Relaxed structures from a DFT study of H2 adsorbed on Ge(100)-(2×1), with one H on each dimer atom

They can include metastable forms and reference structures, such as a clean host or a free molecule. Learned potentials proposed many of the starting structures, and made any amorphous part.

A slab (Ge56H26), relaxed in r2SCAN+rVV10 with the first 32 atoms held:
82
Lattice="11.3135 0 0 0 11.3135 0 0 0 28" pbc="T T F"
H 3.677 0.849 5.007
H 9.331 0.846 5
H 4.808 1.98 5.007
H 10.467 1.982 5
H 0.846 3.674 5
H 6.505 3.677 5.007
H 1.982 4.811 5
H 7.637 4.808 5.007
H 3.674 6.503 5
H 9.334 6.505 5.007
H 4.811 7.639 5
H 10.465 7.637 5.007
H 0.849 9.334 5.007
H 6.503 9.331 5
H 1.98 10.465 5.007
H 7.639 10.467 5
Ge 2.828 0 5.937
Ge 8.485 0 5.937
Ge 0 2.828 5.937
Ge 5.657 2.828 5.937
Ge 2.828 5.657 5.937
Ge 8.485 5.657 5.937
Ge 0 8.485 5.937
Ge 5.657 8.485 5.937
Ge 1.414 1.414 7.352
Ge 7.071 1.414 7.352
Ge 4.243 4.243 7.352
Ge 9.899 4.243 7.352
Ge 1.414 7.071 7.352
Ge 7.071 7.071 7.352
Ge 4.243 9.899 7.352
Ge 9.899 9.899 7.352
Ge 11.291 0.021 8.758
Ge 8.507 2.807 8.757
Ge 2.807 2.851 8.758
Ge 0.022 5.635 8.758
Ge 5.635 5.679 8.758
Ge 2.85 8.463 8.757
Ge 8.463 8.507 8.758
Ge 5.679 11.291 8.758
Ge 4.243 1.414 10.083
Ge 7.071 4.242 10.083
Ge 9.9 7.071 10.083
Ge 1.414 9.898 10.084
Ge 9.899 1.415 10.254
Ge 1.415 4.244 10.254
Ge 4.241 7.07 10.255
Ge 7.07 9.899 10.253
Ge 2.829 -0.001 11.443
Ge 5.657 2.827 11.446
Ge 8.486 5.656 11.443
Ge 0.001 8.484 11.446
Ge 8.486 -0.001 11.713
Ge 0.002 2.83 11.713
Ge 2.828 5.656 11.72
Ge 5.656 8.484 11.713
Ge 1.497 1.331 13
Ge 6.991 1.495 13.001
Ge 4.328 4.157 13.006
Ge 9.817 4.324 13.001
Ge 7.154 6.987 13
Ge 1.331 7.155 13.008
Ge 9.982 9.818 13
Ge 4.16 9.981 13.001
Ge 5.13 0.526 14.26
Ge 3.363 2.289 14.26
Ge 7.959 3.355 14.261
Ge 6.196 5.121 14.261
Ge 10.778 6.189 14.261
Ge 9.014 7.955 14.259
Ge 2.296 9.021 14.262
Ge 0.53 10.784 14.26
H 5.507 0.149 15.703
H 2.987 2.656 15.705
H 8.335 2.978 15.704
H 5.829 5.498 15.706
H 11.147 5.811 15.705
H 8.637 8.332 15.702
H 2.674 8.653 15.707
H 0.153 11.161 15.703
H 3.066 5.42 15.806
H 2.575 5.916 16.063

A slab (Ge56H26), relaxed in r2SCAN+rVV10 with the first 32 atoms held:
82
Lattice="11.3135 0 0 0 11.3135 0 0 0 28" pbc="T T F"
H 3.677 0.849 5.007
H 9.331 0.846 5
H 4.808 1.98 5.007
H 10.467 1.982 5
H 0.846 3.674 5
H 6.505 3.677 5.007
H 1.982 4.811 5
H 7.637 4.808 5.007
H 3.674 6.503 5
H 9.334 6.505 5.007
H 4.811 7.639 5
H 10.465 7.637 5.007
H 0.849 9.334 5.007
H 6.503 9.331 5
H 1.98 10.465 5.007
H 7.639 10.467 5
Ge 2.828 0 5.937
Ge 8.485 0 5.937
Ge 0 2.828 5.937
Ge 5.657 2.828 5.937
Ge 2.828 5.657 5.937
Ge 8.485 5.657 5.937
Ge 0 8.485 5.937
Ge 5.657 8.485 5.937
Ge 1.414 1.414 7.352
Ge 7.071 1.414 7.352
Ge 4.243 4.243 7.352
Ge 9.899 4.243 7.352
Ge 1.414 7.071 7.352
Ge 7.071 7.071 7.352
Ge 4.243 9.899 7.352
Ge 9.899 9.899 7.352
Ge 11.291 0.022 8.758
Ge 8.507 2.806 8.758
Ge 2.806 2.851 8.758
Ge 0.023 5.635 8.758
Ge 5.634 5.679 8.758
Ge 2.85 8.462 8.758
Ge 8.463 8.507 8.758
Ge 5.679 11.291 8.758
Ge 4.243 1.415 10.083
Ge 7.07 4.242 10.083
Ge 9.9 7.071 10.083
Ge 1.414 9.898 10.083
Ge 9.9 1.415 10.253
Ge 1.416 4.244 10.255
Ge 4.241 7.069 10.255
Ge 7.07 9.899 10.253
Ge 2.828 0 11.442
Ge 5.656 2.829 11.446
Ge 8.485 5.657 11.442
Ge 0.001 8.485 11.446
Ge 8.485 0 11.711
Ge 0.001 2.83 11.712
Ge 2.828 5.657 11.719
Ge 5.656 8.483 11.712
Ge 1.497 1.332 12.999
Ge 6.989 1.496 13
Ge 4.327 4.16 13.007
Ge 9.817 4.326 13
Ge 7.153 6.987 13
Ge 1.329 7.153 13.007
Ge 9.98 9.817 13
Ge 4.159 9.981 12.999
Ge 5.128 0.528 14.258
Ge 3.362 2.291 14.259
Ge 7.957 3.358 14.258
Ge 6.193 5.123 14.262
Ge 10.776 6.19 14.262
Ge 9.013 7.955 14.258
Ge 2.294 9.021 14.259
Ge 0.529 10.785 14.258
H 5.504 0.151 15.702
H 2.985 2.659 15.705
H 8.335 2.981 15.701
H 5.827 5.501 15.707
H 11.142 5.812 15.707
H 8.635 8.333 15.701
H 2.672 8.654 15.705
H 0.153 11.162 15.702
H 2.78 5.286 15.91
H 2.871 6.025 15.898

A slab (Ge56H26), relaxed in r2SCAN+rVV10 with the first 32 atoms held:
82
Lattice="11.3135 0 0 0 11.3135 0 0 0 28" pbc="T T F"
H 3.677 0.849 5.007
H 9.331 0.846 5
H 4.808 1.98 5.007
H 10.467 1.982 5
H 0.846 3.674 5
H 6.505 3.677 5.007
H 1.982 4.811 5
H 7.637 4.808 5.007
H 3.674 6.503 5
H 9.334 6.505 5.007
H 4.811 7.639 5
H 10.465 7.637 5.007
H 0.849 9.334 5.007
H 6.503 9.331 5
H 1.98 10.465 5.007
H 7.639 10.467 5
Ge 2.828 0 5.937
Ge 8.485 0 5.937
Ge 0 2.828 5.937
Ge 5.657 2.828 5.937
Ge 2.828 5.657 5.937
Ge 8.485 5.657 5.937
Ge 0 8.485 5.937
Ge 5.657 8.485 5.937
Ge 1.414 1.414 7.352
Ge 7.071 1.414 7.352
Ge 4.243 4.243 7.352
Ge 9.899 4.243 7.352
Ge 1.414 7.071 7.352
Ge 7.071 7.071 7.352
Ge 4.243 9.899 7.352
Ge 9.899 9.899 7.352
Ge 11.291 0.022 8.758
Ge 8.507 2.806 8.758
Ge 2.806 2.851 8.757
Ge 0.022 5.635 8.758
Ge 5.635 5.679 8.758
Ge 2.85 8.463 8.758
Ge 8.463 8.508 8.758
Ge 5.679 11.291 8.758
Ge 4.243 1.415 10.083
Ge 7.071 4.242 10.083
Ge 9.899 7.072 10.083
Ge 1.414 9.899 10.083
Ge 9.898 1.413 10.255
Ge 1.414 4.242 10.253
Ge 4.243 7.071 10.253
Ge 7.072 9.901 10.255
Ge 2.828 0 11.443
Ge 5.657 2.828 11.445
Ge 8.485 5.657 11.443
Ge -0.001 8.486 11.445
Ge 8.485 0 11.719
Ge 11.312 2.828 11.712
Ge 2.828 5.657 11.711
Ge 5.658 8.486 11.712
Ge 1.496 1.331 13
Ge 6.988 1.499 13.007
Ge 4.325 4.161 13
Ge 9.816 4.325 13
Ge 7.155 6.989 13
Ge 1.332 7.152 13
Ge 9.982 9.815 13.007
Ge 4.16 9.982 13
Ge 5.12 0.534 14.26
Ge 3.357 2.3 14.258
Ge 7.952 3.365 14.262
Ge 6.186 5.128 14.258
Ge 10.784 6.185 14.258
Ge 9.018 7.948 14.262
Ge 2.3 9.014 14.258
Ge 0.537 10.779 14.26
H 5.488 0.157 15.706
H 2.98 2.676 15.702
H 8.328 2.999 15.707
H 5.808 5.507 15.701
H 11.162 5.807 15.701
H 8.642 8.315 15.707
H 2.677 8.638 15.702
H 0.17 11.156 15.706
H 8.145 0.134 15.931
H 8.841 11.185 15.929

A slab (Ge56H26), relaxed in r2SCAN+rVV10 with the first 32 atoms held:
82
Lattice="11.3135 0 0 0 11.3135 0 0 0 28" pbc="T T F"
H 3.677 0.849 5.007
H 9.331 0.846 5
H 4.808 1.98 5.007
H 10.467 1.982 5
H 0.846 3.674 5
H 6.505 3.677 5.007
H 1.982 4.811 5
H 7.637 4.808 5.007
H 3.674 6.503 5
H 9.334 6.505 5.007
H 4.811 7.639 5
H 10.465 7.637 5.007
H 0.849 9.334 5.007
H 6.503 9.331 5
H 1.98 10.465 5.007
H 7.639 10.467 5
Ge 2.828 0 5.937
Ge 8.485 0 5.937
Ge 0 2.828 5.937
Ge 5.657 2.828 5.937
Ge 2.828 5.657 5.937
Ge 8.485 5.657 5.937
Ge 0 8.485 5.937
Ge 5.657 8.485 5.937
Ge 1.414 1.414 7.352
Ge 7.071 1.414 7.352
Ge 4.243 4.243 7.352
Ge 9.899 4.243 7.352
Ge 1.414 7.071 7.352
Ge 7.071 7.071 7.352
Ge 4.243 9.899 7.352
Ge 9.899 9.899 7.352
Ge 11.291 0.021 8.758
Ge 8.507 2.806 8.758
Ge 2.806 2.851 8.757
Ge 0.022 5.635 8.758
Ge 5.634 5.679 8.758
Ge 2.85 8.463 8.758
Ge 8.463 8.507 8.758
Ge 5.679 11.291 8.758
Ge 4.243 1.415 10.082
Ge 7.07 4.242 10.082
Ge 9.9 7.072 10.084
Ge 1.414 9.899 10.084
Ge 9.899 1.413 10.254
Ge 1.414 4.243 10.254
Ge 4.242 7.071 10.254
Ge 7.072 9.899 10.254
Ge 2.829 0.001 11.442
Ge 5.657 2.828 11.443
Ge 8.485 5.656 11.442
Ge 0 8.485 11.448
Ge 8.486 -0.001 11.715
Ge 0 2.828 11.712
Ge 2.828 5.657 11.715
Ge 5.657 8.485 11.713
Ge 1.498 1.331 12.999
Ge 6.988 1.497 13.002
Ge 4.325 4.16 13.002
Ge 9.816 4.326 12.999
Ge 7.154 6.987 13
Ge 1.331 7.154 13.007
Ge 9.982 9.816 13.006
Ge 4.159 9.983 13
Ge 5.125 0.531 14.26
Ge 3.359 2.296 14.26
Ge 7.954 3.36 14.26
Ge 6.189 5.125 14.26
Ge 10.78 6.186 14.263
Ge 9.015 7.951 14.262
Ge 2.298 9.019 14.262
Ge 0.533 10.785 14.263
H 5.502 0.153 15.703
H 2.982 2.673 15.703
H 8.332 2.983 15.702
H 5.812 5.503 15.703
H 11.155 5.797 15.703
H 8.626 8.328 15.702
H 2.687 8.644 15.703
H 0.157 11.173 15.702
H 10.984 8.646 17.195
H 0.332 8.313 17.254
